Relaxed structures from a DFT study of Cu on W's site in free-standing monolayer 2H-WS2

They can include metastable forms and reference structures, such as a clean host or a free molecule. Learned potentials proposed many of the starting structures, and made any amorphous part.

A slab (CuS72W35, charge +1, net moment 4 μB), relaxed in r2SCAN+rVV10:
108
Lattice="19.0199 0 0 -9.5099 16.4717 0 0 0 19" pbc="T T F"
S 3.184 1.834 7.941
S 6.354 1.834 7.935
S 9.51 1.835 7.935
S 12.666 1.834 7.934
S 15.836 1.834 7.94
S -1.586 4.584 7.927
S 1.586 4.584 7.927
S 4.764 4.581 7.937
S 7.928 4.583 7.936
S 11.091 4.583 7.935
S 14.256 4.581 7.935
S -3.172 7.318 7.935
S 0 7.318 7.937
S 3.172 7.318 7.936
S 6.344 7.326 7.935
S 9.51 7.329 7.937
S 12.676 7.326 7.934
S -4.75 10.059 7.937
S -1.582 10.058 7.934
S 1.582 10.058 7.935
S 4.75 10.059 7.937
S 7.929 10.075 7.937
S 11.09 10.075 7.936
S -6.3 12.792 7.928
S -3.152 12.8 7.934
S 0 12.803 7.935
S 3.151 12.8 7.934
S 6.3 12.793 7.928
S -4.706 15.542 7.923
S 4.706 15.542 7.922
S -1.572 15.553 7.933
S 1.572 15.554 7.933
S 0 1.805 7.988
S 9.51 12.855 7.955
S -7.857 15.542 7.968
S 7.858 15.543 7.968
W 6.363 0 9.5
W 9.51 0.002 9.5
W 12.656 0.001 9.499
W 4.77 2.75 9.5
W 14.249 2.75 9.499
W 1.614 2.779 9.5
W 7.93 2.751 9.5
W 11.089 2.751 9.499
W 17.406 2.779 9.499
W 0 5.486 9.499
W 3.173 5.49 9.5
W 6.345 5.498 9.5
W 9.51 5.498 9.5
W 12.674 5.498 9.499
W 15.847 5.489 9.499
W -1.586 8.231 9.5
W 1.586 8.231 9.5
W 4.756 8.231 9.501
W 7.925 8.245 9.5
W 11.095 8.245 9.5
W 14.263 8.231 9.5
W -6.336 10.974 9.5
W -3.162 10.973 9.5
W 0 10.973 9.5
W 3.162 10.973 9.5
W 6.336 10.975 9.5
W 9.51 11 9.501
W -7.847 13.713 9.501
W -4.728 13.717 9.5
W -1.576 13.722 9.5
W 1.576 13.723 9.5
W 4.728 13.717 9.5
W 7.847 13.713 9.501
Cu 9.511 16.329 9.5
W -6.251 16.467 9.501
W 6.251 16.467 9.499
S -0.001 1.805 11.011
S 9.51 12.855 11.046
S -7.856 15.542 11.034
S 7.857 15.543 11.033
S 3.184 1.834 11.059
S 6.354 1.834 11.065
S 9.51 1.835 11.065
S 12.666 1.835 11.065
S 15.836 1.834 11.058
S -1.586 4.584 11.072
S 1.585 4.584 11.072
S 4.764 4.581 11.064
S 7.929 4.582 11.064
S 11.091 4.582 11.064
S 14.256 4.581 11.063
S -3.172 7.317 11.063
S 0 7.318 11.062
S 3.171 7.318 11.064
S 6.344 7.325 11.066
S 9.51 7.329 11.063
S 12.676 7.325 11.065
S -4.75 10.058 11.063
S -1.582 10.057 11.065
S 1.582 10.058 11.065
S 4.749 10.059 11.063
S 7.929 10.075 11.064
S 11.09 10.075 11.064
S -6.3 12.792 11.073
S -3.151 12.8 11.066
S 0 12.803 11.065
S 3.151 12.8 11.066
S 6.3 12.793 11.073
S -4.705 15.542 11.078
S 4.706 15.543 11.077
S -1.572 15.553 11.066
S 1.572 15.554 11.066

A slab (CuS72W35, charge +2, net moment 1 μB), relaxed in HSE06:
108
Lattice="18.9535 0 0 -9.4768 16.4142 0 0 0 19" pbc="T T F"
S 7.706 15.392 7.816
S 12.629 1.832 7.949
S 7.901 10.021 7.949
S 3.119 12.743 7.944
S 6.247 12.698 7.908
S 4.644 15.475 7.907
S 6.311 1.831 7.999
S 9.47 1.829 7.97
S 15.835 1.83 7.954
S 4.741 4.55 7.999
S -1.567 4.602 7.981
S 1.589 4.584 8.005
S 7.896 4.559 7.979
S 11.055 4.563 7.965
S 14.218 4.564 7.961
S -3.158 7.302 7.974
S 0.002 7.304 7.985
S 3.16 7.292 7.983
S 6.319 7.286 7.97
S 9.48 7.292 7.965
S 12.637 7.296 7.963
S -4.732 10.028 7.975
S -1.581 10.03 7.975
S 1.568 10.022 7.97
S 4.721 10.007 7.958
S 11.062 10.032 7.961
S -6.274 12.755 7.981
S -3.15 12.764 7.985
S -0.013 12.761 7.97
S 9.502 12.798 7.954
S -4.713 15.499 8.005
S -1.581 15.504 7.983
S 1.551 15.499 7.958
S 0.006 1.834 8.098
S 3.134 1.809 8.062
S -7.885 15.502 8.098
W 7.807 13.657 9.423
W 6.254 16.347 9.424
W 9.477 0.006 9.532
W 12.613 0.003 9.505
W 7.905 2.739 9.544
W 11.058 2.737 9.522
W 14.221 2.728 9.506
W 6.325 5.476 9.544
W 9.481 5.474 9.529
W 12.638 5.473 9.523
W 15.788 5.479 9.535
W -1.582 8.214 9.54
W 1.582 8.214 9.542
W 4.744 8.204 9.532
W 7.899 8.208 9.522
W 11.059 8.209 9.523
W 14.21 8.204 9.531
W -3.154 10.937 9.54
W -0.003 10.941 9.535
W 3.149 10.935 9.521
W 6.309 10.922 9.505
W 12.639 10.933 9.536
W 9.473 10.952 9.506
W -1.572 13.677 9.542
W 1.567 13.673 9.521
W 4.705 13.659 9.484
W 6.338 0.006 9.559
W 4.744 2.739 9.576
W -1.572 2.818 9.557
W 1.58 2.822 9.613
W 0.005 5.496 9.56
W 3.174 5.486 9.559
W -7.822 13.644 9.557
W -4.714 13.67 9.56
W -6.243 16.371 9.613
Cu 0.278 0.159 9.759
S 7.879 15.492 10.938
S 15.814 1.773 11.032
S 6.292 12.758 11.041
S 9.443 12.809 11.032
S 4.718 15.483 11.041
S 3.168 1.829 11.148
S 6.341 1.832 11.121
S 9.492 1.829 11.095
S 12.645 1.822 11.072
S 14.209 4.544 11.081
S -1.596 4.613 11.123
S 1.598 4.64 11.147
S 4.758 4.576 11.121
S 7.912 4.568 11.099
S 11.062 4.56 11.084
S -3.169 7.302 11.095
S -0.002 7.323 11.11
S 3.171 7.318 11.106
S 6.33 7.305 11.095
S 9.48 7.3 11.084
S 12.63 7.292 11.088
S -4.737 10.019 11.095
S -1.578 10.032 11.102
S 1.581 10.038 11.096
S 4.737 10.032 11.081
S 7.9 10.04 11.072
S 11.04 10.034 11.081
S -6.279 12.726 11.122
S -3.136 12.751 11.11
S 0.007 12.764 11.096
S 3.152 12.763 11.073
S -4.659 15.478 11.147
S -1.554 15.501 11.106
S 1.58 15.5 11.081
S 0.004 1.973 11.184
S -7.765 15.43 11.184

A slab (CuS72W35, charge +2, net moment 3 μB), relaxed in HSE06:
108
Lattice="18.9535 0 0 -9.4768 16.4142 0 0 0 19" pbc="T T F"
S 6.314 1.826 7.938
S 9.477 1.824 7.937
S 12.64 1.826 7.939
S -1.586 4.627 7.925
S 1.587 4.627 7.925
S 4.741 4.557 7.939
S 7.898 4.555 7.94
S 11.057 4.555 7.94
S 14.213 4.555 7.94
S -3.165 7.31 7.939
S 0 7.326 7.937
S 3.165 7.31 7.939
S 6.32 7.288 7.937
S 9.477 7.283 7.938
S 12.634 7.288 7.937
S -4.736 10.025 7.937
S -1.58 10.039 7.938
S 1.579 10.04 7.937
S 4.736 10.025 7.937
S 7.894 10.011 7.938
S 11.059 10.011 7.938
S -6.298 12.742 7.929
S 6.298 12.741 7.929
S 9.477 12.736 7.941
S -3.151 12.761 7.939
S 0 12.769 7.937
S 3.151 12.761 7.939
S -4.712 15.483 7.928
S -1.577 15.504 7.94
S 1.577 15.504 7.941
S 4.712 15.482 7.928
S 3.129 1.815 7.957
S 15.827 1.813 7.959
S 0.001 1.939 7.959
S -7.885 15.478 7.983
S 7.885 15.477 7.985
W 6.319 0.004 9.499
W 9.477 0.005 9.499
W 12.635 0.004 9.5
Cu 0 0.122 9.501
W 4.732 2.732 9.499
W 7.897 2.731 9.499
W 11.057 2.731 9.499
W 14.222 2.731 9.5
W -1.577 2.844 9.5
W 1.579 2.844 9.5
W -3.169 5.488 9.5
W 0 5.51 9.5
W 3.17 5.488 9.5
W 6.317 5.468 9.499
W 9.477 5.464 9.499
W 12.637 5.468 9.499
W -1.583 8.223 9.5
W 1.583 8.223 9.5
W 4.745 8.207 9.499
W 7.897 8.193 9.499
W 11.057 8.193 9.499
W 14.209 8.207 9.5
W -3.159 10.941 9.5
W 0 10.949 9.5
W 3.159 10.941 9.499
W 6.314 10.926 9.499
W 9.477 10.917 9.499
W 12.64 10.927 9.499
W 7.874 13.609 9.499
W 11.079 13.61 9.499
W -4.73 13.669 9.499
W -1.576 13.678 9.499
W 1.576 13.678 9.499
W 4.73 13.669 9.5
W -6.27 16.363 9.499
W 6.27 16.36 9.5
S 3.13 1.815 11.041
S 15.826 1.813 11.041
S 0.001 1.941 11.043
S -7.886 15.48 11.014
S 7.887 15.478 11.013
S 6.315 1.826 11.06
S 9.477 1.824 11.061
S 12.639 1.826 11.061
S -1.586 4.628 11.075
S 1.587 4.627 11.075
S 4.742 4.556 11.06
S 7.898 4.555 11.059
S 11.057 4.555 11.059
S 14.213 4.556 11.06
S -3.165 7.31 11.061
S 0 7.326 11.063
S 3.166 7.31 11.06
S 6.32 7.288 11.061
S 9.477 7.283 11.06
S 12.634 7.288 11.062
S -4.737 10.025 11.062
S -1.58 10.04 11.062
S 1.58 10.04 11.062
S 4.736 10.025 11.061
S 7.894 10.011 11.06
S 11.059 10.011 11.061
S -6.298 12.742 11.07
S 6.298 12.741 11.07
S 9.477 12.736 11.057
S -3.151 12.761 11.06
S 0 12.769 11.062
S 3.151 12.761 11.06
S -4.712 15.483 11.07
S -1.577 15.504 11.058
S 1.576 15.504 11.058
S 4.712 15.482 11.072

A slab (CuS72W35, charge +2, net moment 1 μB), relaxed in HSE06:
108
Lattice="18.9535 0 0 -9.4768 16.4142 0 0 0 19" pbc="T T F"
S 6.324 1.832 7.939
S 9.478 1.83 7.937
S 12.634 1.828 7.938
S -1.585 4.608 7.93
S 1.59 4.613 7.928
S 4.747 4.563 7.939
S 7.901 4.564 7.94
S 11.056 4.562 7.94
S 14.211 4.555 7.94
S -3.167 7.303 7.939
S -0.003 7.314 7.938
S 3.163 7.305 7.939
S 6.322 7.297 7.938
S 9.477 7.297 7.94
S 12.631 7.295 7.937
S -4.737 10.023 7.939
S -1.582 10.031 7.937
S 1.572 10.03 7.937
S 4.727 10.02 7.939
S 7.898 10.032 7.939
S 11.049 10.033 7.94
S -6.28 12.74 7.93
S 6.266 12.729 7.933
S -3.145 12.758 7.937
S -0.006 12.763 7.937
S 3.133 12.754 7.936
S 7.788 15.441 7.935
S -4.686 15.488 7.928
S -1.57 15.503 7.939
S 1.563 15.501 7.939
S 4.678 15.481 7.933
S 3.148 1.819 7.957
S 15.82 1.803 7.961
S 0.003 1.907 7.955
S 9.47 12.804 7.961
S -7.821 15.466 7.953
W 6.336 0.007 9.5
W 9.474 0.007 9.5
W 12.61 0.004 9.5
Cu 0.256 0.15 9.5
W 4.742 2.74 9.5
W 7.902 2.74 9.5
W 11.056 2.738 9.5
W 14.218 2.729 9.5
W -1.574 2.817 9.5
W 1.577 2.824 9.5
W 0.002 5.497 9.5
W 3.171 5.485 9.5
W 6.322 5.477 9.5
W 9.478 5.475 9.5
W 12.635 5.474 9.5
W 15.784 5.48 9.5
W -1.585 8.214 9.5
W 1.579 8.215 9.5
W 4.741 8.205 9.5
W 7.897 8.21 9.5
W 11.056 8.209 9.5
W 14.207 8.205 9.5
W -3.157 10.937 9.5
W -0.005 10.941 9.5
W 3.146 10.935 9.5
W 6.306 10.923 9.5
W 12.637 10.932 9.5
W 9.471 10.954 9.5
W -7.825 13.647 9.5
W -4.716 13.67 9.5
W -1.575 13.677 9.5
W 1.565 13.674 9.5
W 4.702 13.66 9.5
W 7.805 13.66 9.5
W 6.254 16.348 9.5
W -6.243 16.37 9.5
S 3.148 1.819 11.043
S 15.82 1.803 11.039
S 0.004 1.907 11.046
S 9.47 12.804 11.039
S -7.821 15.466 11.048
S 6.324 1.832 11.061
S 9.478 1.83 11.062
S 12.634 1.828 11.062
S -1.585 4.609 11.07
S 1.59 4.613 11.072
S 4.747 4.563 11.061
S 7.901 4.564 11.06
S 11.056 4.562 11.06
S 14.211 4.555 11.06
S -3.167 7.303 11.061
S -0.003 7.314 11.062
S 3.163 7.306 11.061
S 6.322 7.297 11.062
S 9.477 7.297 11.06
S 12.631 7.295 11.062
S -4.737 10.023 11.061
S -1.582 10.031 11.063
S 1.572 10.03 11.063
S 4.727 10.02 11.061
S 7.898 10.032 11.061
S 11.049 10.033 11.06
S -6.279 12.74 11.069
S 6.267 12.729 11.067
S -3.145 12.758 11.062
S -0.006 12.763 11.063
S 3.133 12.754 11.064
S 7.788 15.442 11.064
S -4.686 15.488 11.072
S -1.57 15.503 11.061
S 1.563 15.5 11.061
S 4.677 15.481 11.067

A slab (CuS72W35, charge +1), relaxed in HSE06:
108
Lattice="18.9535 0 0 -9.4768 16.4142 0 0 0 19" pbc="T T F"
S 3.139 1.812 7.749
S 6.335 1.823 7.788
S 9.493 1.825 7.826
S -0.002 1.989 7.763
S -1.604 4.604 7.824
S 4.747 4.575 7.788
S 7.908 4.566 7.815
S 11.062 4.557 7.839
S 1.588 4.659 7.775
S -3.169 7.303 7.834
S -0.006 7.328 7.816
S 3.167 7.326 7.815
S 6.327 7.309 7.826
S 9.478 7.302 7.839
S 12.629 7.291 7.841
S -4.737 10.018 7.834
S -1.576 10.033 7.828
S 1.584 10.043 7.834
S -6.292 12.723 7.825
S -3.133 12.745 7.816
S 0.013 12.764 7.834
S -7.755 15.418 7.765
S -4.648 15.46 7.776
S -1.549 15.494 7.815
S 12.653 1.817 7.863
S 15.825 1.769 7.921
S 14.213 4.539 7.853
S 4.741 10.041 7.851
S 7.901 10.049 7.863
S 11.037 10.039 7.854
S 3.162 12.768 7.865
S 6.308 12.772 7.922
S 9.445 12.82 7.922
S 1.59 15.499 7.85
S 4.739 15.491 7.922
S 7.924 15.518 8.075
W 4.729 2.73 9.32
W 1.55 2.819 9.273
W -6.26 16.347 9.274
W 6.342 0.002 9.357
W 9.477 0.002 9.39
W 12.611 0.003 9.434
W 7.896 2.736 9.367
W 11.057 2.736 9.402
W 14.222 2.728 9.433
W -1.558 2.805 9.395
W -0.001 5.507 9.367
W 3.173 5.491 9.357
W 6.318 5.47 9.367
W 9.476 5.471 9.389
W 12.634 5.47 9.403
W 15.783 5.488 9.399
W -1.582 8.216 9.389
W 1.58 8.217 9.383
W 4.741 8.206 9.39
W 7.898 8.207 9.402
W 11.054 8.206 9.403
W 14.211 8.205 9.397
W -3.152 10.936 9.389
W -0.001 10.942 9.394
W 3.15 10.938 9.412
W 6.308 10.92 9.434
W 12.645 10.924 9.399
W 9.473 10.952 9.434
W -7.827 13.662 9.397
W -4.708 13.659 9.367
W -1.571 13.674 9.383
W 1.571 13.674 9.412
W 4.703 13.658 9.466
W 7.828 13.672 9.541
W 6.278 16.357 9.54
Cu 9.254 16.284 9.952
S 3.107 1.794 10.816
S 6.294 1.831 10.906
S 9.46 1.83 10.946
S 0.014 1.918 10.911
S 4.733 4.535 10.906
S -1.575 4.618 10.949
S 1.591 4.581 10.902
S 7.887 4.553 10.932
S 0.003 7.308 10.943
S 3.16 7.291 10.937
S 6.315 7.277 10.946
S -6.265 12.741 10.95
S -3.146 12.763 10.944
S -7.807 15.466 10.912
S -4.714 15.501 10.902
S -1.583 15.505 10.937
S 12.621 1.835 10.984
S 15.824 1.852 11.001
S 11.047 4.562 10.957
S 14.213 4.569 10.97
S -3.16 7.309 10.957
S 9.475 7.286 10.957
S 12.633 7.294 10.961
S -4.727 10.023 10.957
S -1.579 10.031 10.953
S 1.568 10.021 10.958
S 4.719 10.001 10.973
S 7.9 10.013 10.984
S 11.064 10.024 10.97
S 3.114 12.741 10.995
S 6.246 12.687 11.035
S -0.014 12.761 10.958
S 9.516 12.778 11.002
S 1.544 15.5 10.973
S 4.634 15.48 11.034
S 7.619 15.342 11.251

A slab (CuS72W35, charge +1, net moment 2 μB), relaxed in HSE06:
108
Lattice="18.9535 0 0 -9.4768 16.4142 0 0 0 19" pbc="T T F"
S 0.009 1.991 7.842
S 3.178 1.811 7.945
S 15.814 1.779 7.949
S -1.593 4.634 7.913
S 1.605 4.625 7.917
S 4.754 4.569 7.946
S 14.214 4.559 7.942
S 0.001 7.329 7.94
S 6.331 1.822 7.955
S 9.481 1.824 7.955
S 12.64 1.82 7.952
S 7.907 4.562 7.957
S 11.059 4.56 7.957
S -3.166 7.315 7.953
S 3.168 7.314 7.951
S 6.328 7.3 7.963
S 9.481 7.299 7.97
S 12.632 7.299 7.963
S -4.742 10.033 7.974
S -1.584 10.041 7.961
S 1.575 10.038 7.96
S 4.734 10.024 7.971
S 7.907 10.034 7.985
S 11.049 10.038 7.986
S 6.284 12.731 7.984
S -6.302 12.754 7.988
S -3.157 12.764 7.973
S -0.007 12.766 7.963
S 3.142 12.754 7.969
S 9.472 12.801 8.039
S -4.722 15.487 7.972
S -1.577 15.5 7.961
S 1.568 15.497 7.96
S 4.696 15.466 7.966
S 7.84 15.452 8.045
S -7.906 15.503 8.069
W -1.525 2.793 9.428
W 1.592 2.786 9.444
W 3.215 0.006 9.544
W 6.331 0.002 9.524
W 9.475 0.003 9.518
W 4.747 2.744 9.505
W 7.906 2.737 9.515
W 11.062 2.733 9.513
W 14.233 2.733 9.498
W -3.167 5.484 9.5
W 0.003 5.502 9.483
W 3.173 5.491 9.502
W 6.326 5.472 9.515
W 9.483 5.469 9.52
W 12.642 5.467 9.514
W -1.579 8.216 9.513
W 1.58 8.214 9.513
W 4.74 8.202 9.523
W 7.9 8.203 9.533
W 11.059 8.204 9.533
W 14.214 8.206 9.523
W -3.156 10.941 9.53
W -0.004 10.944 9.523
W 3.148 10.933 9.529
W 6.306 10.917 9.543
W 12.638 10.931 9.545
W -4.724 13.669 9.544
W -1.577 13.68 9.527
W 1.567 13.675 9.525
W 4.708 13.653 9.541
W 3.143 16.411 9.52
W 6.246 16.364 9.537
W 9.477 10.942 9.558
W 7.804 13.629 9.584
W -7.824 13.661 9.581
Cu 9.429 16.062 9.703
S 0.008 1.818 10.945
S 15.848 1.816 11.024
S 3.147 1.852 11.049
S -1.569 4.573 11.035
S 1.581 4.577 11.039
S 6.323 1.834 11.073
S 9.483 1.829 11.076
S 12.652 1.832 11.068
S 14.227 4.55 11.065
S 4.742 4.564 11.068
S 7.903 4.558 11.076
S 11.065 4.555 11.074
S -3.155 7.294 11.072
S 0.001 7.299 11.067
S 3.156 7.295 11.075
S 6.318 7.285 11.084
S 9.481 7.284 11.087
S 12.642 7.283 11.083
S -4.728 10.017 11.093
S -1.577 10.027 11.084
S 1.57 10.024 11.084
S 4.72 10.008 11.093
S 7.895 10.014 11.104
S 11.059 10.017 11.105
S -6.269 12.73 11.125
S 6.247 12.706 11.126
S -3.141 12.76 11.095
S -0.005 12.764 11.087
S 3.127 12.75 11.095
S 9.472 12.773 11.117
S -7.805 15.457 11.141
S -4.699 15.502 11.103
S -1.571 15.507 11.084
S 1.565 15.504 11.082
S 4.677 15.482 11.101
S 7.75 15.408 11.158

A slab (CuS72W35, charge +1, net moment 4 μB), relaxed in HSE06:
108
Lattice="18.9535 0 0 -9.4768 16.4142 0 0 0 19" pbc="T T F"
S 3.176 1.83 7.947
S 6.333 1.829 7.94
S 9.477 1.83 7.94
S 12.621 1.829 7.939
S 15.778 1.831 7.947
S -1.58 4.57 7.931
S 1.581 4.57 7.931
S 4.748 4.567 7.941
S 7.901 4.568 7.941
S 11.052 4.568 7.94
S 14.206 4.567 7.941
S -3.16 7.294 7.94
S 0 7.293 7.942
S 3.161 7.293 7.941
S 6.322 7.302 7.94
S 9.477 7.305 7.942
S 12.632 7.302 7.939
S -4.732 10.024 7.941
S -1.576 10.023 7.939
S 1.576 10.023 7.939
S 4.732 10.024 7.942
S 7.902 10.042 7.941
S 11.052 10.042 7.941
S -6.274 12.747 7.931
S 6.274 12.747 7.93
S -3.139 12.756 7.938
S 0 12.759 7.939
S 3.139 12.756 7.938
S -4.687 15.489 7.927
S -1.566 15.5 7.938
S 1.566 15.5 7.938
S 4.687 15.489 7.927
S 0 1.8 7.993
S 9.477 12.814 7.963
S -7.821 15.486 7.967
S 7.822 15.486 7.967
W 6.343 0.001 9.5
W 9.477 0.003 9.5
W 12.611 0.001 9.5
W 4.756 2.743 9.5
W 7.904 2.743 9.5
W 11.05 2.743 9.5
W 14.198 2.743 9.5
W 1.609 2.772 9.5
W 17.345 2.772 9.5
W 0 5.468 9.5
W 3.162 5.472 9.5
W 6.324 5.481 9.5
W 9.477 5.481 9.5
W 12.63 5.481 9.5
W 15.792 5.472 9.5
W -1.58 8.203 9.5
W 1.581 8.203 9.5
W 4.739 8.204 9.5
W 7.897 8.218 9.5
W 11.056 8.218 9.5
W 14.214 8.204 9.5
W -6.311 10.937 9.5
W -3.149 10.935 9.5
W 0 10.935 9.5
W 3.15 10.935 9.5
W 6.312 10.937 9.5
W 9.477 10.963 9.5
W -7.811 13.667 9.5
W -4.709 13.668 9.5
W -1.569 13.675 9.5
W 1.57 13.675 9.5
W 4.71 13.668 9.5
W 7.812 13.667 9.5
Cu 9.476 16.243 9.5
W -6.226 16.412 9.5
W 6.226 16.412 9.5
S 0 1.8 11.007
S 9.477 12.814 11.038
S -7.821 15.486 11.033
S 7.821 15.486 11.033
S 3.176 1.831 11.053
S 6.333 1.829 11.061
S 9.477 1.83 11.06
S 12.621 1.829 11.06
S 15.778 1.83 11.053
S -1.58 4.57 11.069
S 1.581 4.57 11.069
S 4.748 4.567 11.06
S 7.901 4.568 11.06
S 11.053 4.568 11.06
S 14.206 4.567 11.059
S -3.16 7.293 11.06
S 0 7.293 11.058
S 3.161 7.294 11.06
S 6.322 7.302 11.061
S 9.477 7.305 11.058
S 12.632 7.302 11.061
S -4.732 10.024 11.059
S -1.576 10.023 11.061
S 1.576 10.023 11.061
S 4.732 10.024 11.059
S 7.902 10.042 11.059
S 11.052 10.042 11.059
S -6.274 12.747 11.07
S 6.274 12.747 11.07
S -3.139 12.756 11.062
S 0 12.759 11.061
S 3.139 12.756 11.062
S -4.686 15.489 11.073
S -1.565 15.5 11.062
S 1.566 15.5 11.062
S 4.687 15.489 11.073

A slab (CuS72W35, charge +1), relaxed in HSE06:
108
Lattice="18.9535 0 0 -9.4768 16.4142 0 0 0 19" pbc="T T F"
S 0.009 2.007 7.814
S 3.184 1.814 7.926
S 6.336 1.821 7.945
S 9.484 1.824 7.947
S 12.641 1.818 7.947
S 15.816 1.771 7.946
S -1.594 4.637 7.9
S 1.606 4.63 7.9
S 4.757 4.572 7.934
S 7.91 4.563 7.948
S 11.061 4.56 7.95
S 14.215 4.557 7.935
S -3.168 7.316 7.945
S 0 7.331 7.93
S 3.169 7.316 7.94
S 6.33 7.303 7.955
S 9.482 7.302 7.963
S 12.632 7.3 7.957
S -4.744 10.036 7.968
S -1.585 10.042 7.953
S 1.575 10.038 7.952
S 4.735 10.025 7.965
S 7.909 10.039 7.984
S 11.046 10.043 7.984
S 6.288 12.736 7.988
S -6.311 12.762 7.988
S -3.159 12.765 7.967
S -0.007 12.766 7.956
S 3.142 12.753 7.965
S -4.717 15.485 7.963
S -1.576 15.499 7.954
S 1.568 15.496 7.954
S 4.695 15.463 7.965
S 9.469 12.81 8.052
S -7.925 15.528 8.097
S 7.849 15.463 8.073
W -1.52 2.797 9.411
W 1.599 2.79 9.421
W 3.223 0.007 9.532
W 6.333 0.002 9.516
W 9.475 0.004 9.512
W 4.751 2.745 9.491
W 7.908 2.738 9.506
W 11.064 2.734 9.506
W 14.235 2.731 9.491
W -3.166 5.483 9.492
W 0.003 5.502 9.47
W 3.173 5.491 9.49
W 6.328 5.474 9.505
W 9.484 5.471 9.512
W 12.643 5.468 9.506
W -1.579 8.216 9.504
W 1.58 8.214 9.503
W 4.74 8.201 9.515
W 7.901 8.205 9.527
W 11.06 8.205 9.527
W 14.213 8.207 9.516
W -3.156 10.941 9.524
W -0.005 10.943 9.516
W 3.147 10.932 9.523
W 6.305 10.917 9.54
W 12.638 10.934 9.541
W -4.724 13.671 9.54
W -1.577 13.679 9.52
W 1.565 13.674 9.52
W 4.704 13.651 9.541
W 3.141 16.411 9.516
W 6.238 16.355 9.544
W 9.477 10.944 9.56
W 7.8 13.629 9.602
W -7.825 13.666 9.595
Cu 9.416 16.05 9.732
S 0.013 1.804 10.919
S 15.855 1.817 11.016
S 3.147 1.857 11.031
S -1.565 4.57 11.023
S 1.581 4.572 11.024
S 6.324 1.837 11.063
S 9.484 1.83 11.068
S 12.653 1.833 11.062
S 14.229 4.549 11.057
S 4.742 4.564 11.055
S 7.904 4.559 11.067
S 11.066 4.555 11.067
S -3.154 7.293 11.064
S 0.001 7.296 11.056
S 3.156 7.292 11.065
S 6.318 7.285 11.076
S 9.481 7.284 11.081
S 12.643 7.283 11.077
S -4.727 10.017 11.086
S -1.577 10.025 11.076
S 1.568 10.021 11.076
S 4.717 10.004 11.087
S 7.893 10.012 11.102
S 11.062 10.016 11.103
S -6.263 12.728 11.126
S 3.121 12.747 11.091
S 6.237 12.697 11.13
S -3.14 12.76 11.089
S -0.007 12.763 11.08
S 9.472 12.77 11.129
S -4.698 15.505 11.097
S -1.571 15.507 11.077
S 1.562 15.503 11.076
S 4.665 15.479 11.103
S 7.719 15.394 11.186
S -7.796 15.456 11.152

A slab (CuS72W35, net moment 1 μB), relaxed in HSE06:
108
Lattice="18.9535 0 0 -9.4768 16.4142 0 0 0 19" pbc="T T F"
S 3.172 1.831 7.766
S 6.344 1.826 7.8
S 9.496 1.826 7.832
S 0.001 1.962 7.772
S -1.596 4.6 7.83
S 1.591 4.627 7.792
S 4.753 4.581 7.8
S 7.914 4.569 7.822
S 11.068 4.559 7.844
S -3.166 7.3 7.844
S -0.005 7.319 7.825
S 3.164 7.317 7.82
S 6.33 7.311 7.832
S 9.483 7.306 7.844
S 12.635 7.294 7.849
S -4.737 10.022 7.844
S -1.58 10.03 7.836
S 1.576 10.036 7.838
S 4.733 10.034 7.85
S -6.29 12.731 7.83
S -3.141 12.75 7.825
S 0.003 12.761 7.838
S -7.778 15.434 7.773
S -4.674 15.478 7.791
S -1.558 15.495 7.82
S 1.579 15.496 7.85
S 12.657 1.818 7.863
S 15.831 1.759 7.916
S 14.221 4.539 7.857
S 11.042 10.046 7.858
S 7.903 10.052 7.863
S 3.148 12.76 7.862
S 6.29 12.758 7.911
S 9.439 12.83 7.916
S 4.717 15.482 7.911
S 7.865 15.484 8.038
W 4.749 2.742 9.34
W 1.596 2.786 9.306
W -6.266 16.404 9.306
W 6.341 0.001 9.366
W 9.473 0.001 9.393
W 7.905 2.74 9.375
W 11.063 2.736 9.404
W 14.231 2.725 9.43
W -1.527 2.788 9.382
W -3.165 5.483 9.406
W 0.002 5.498 9.375
W 3.172 5.491 9.366
W 6.326 5.476 9.375
W 9.482 5.475 9.394
W 12.641 5.47 9.408
W -4.739 8.207 9.405
W -1.58 8.213 9.397
W 1.579 8.211 9.389
W 4.738 8.203 9.393
W 7.901 8.213 9.404
W 11.058 8.212 9.408
W -6.31 10.932 9.407
W -3.154 10.939 9.397
W -0.005 10.94 9.399
W 3.144 10.932 9.412
W 6.3 10.916 9.43
W 9.476 10.961 9.43
W -7.825 13.698 9.382
W -4.714 13.667 9.375
W -1.576 13.676 9.389
W 1.563 13.67 9.412
W 3.127 16.412 9.43
W 4.69 13.65 9.458
W 7.807 13.664 9.525
W 6.26 16.343 9.525
Cu 9.203 16.256 9.884
S 3.153 1.82 10.863
S 6.313 1.832 10.918
S 9.468 1.829 10.949
S 0.024 1.873 10.902
S 1.596 4.57 10.913
S 4.743 4.551 10.918
S 7.896 4.558 10.939
S 0.005 7.301 10.95
S 3.159 7.289 10.944
S 6.319 7.285 10.949
S -3.152 12.768 10.95
S -7.843 15.499 10.902
S -4.721 15.511 10.913
S -1.585 15.505 10.944
S 12.63 1.832 10.98
S 15.838 1.835 10.985
S -1.567 4.597 10.95
S 11.054 4.562 10.96
S 14.22 4.562 10.973
S -3.156 7.304 10.963
S 9.478 7.292 10.96
S 12.636 7.295 10.965
S -4.729 10.028 10.963
S -1.581 10.03 10.959
S 1.565 10.018 10.961
S 4.715 9.999 10.972
S 7.902 10.022 10.98
S 11.061 10.034 10.973
S 3.107 12.736 10.992
S 6.233 12.682 11.026
S -6.279 12.758 10.95
S -0.018 12.76 10.961
S 9.508 12.799 10.985
S 1.54 15.498 10.972
S 4.623 15.471 11.026
S 7.599 15.33 11.234
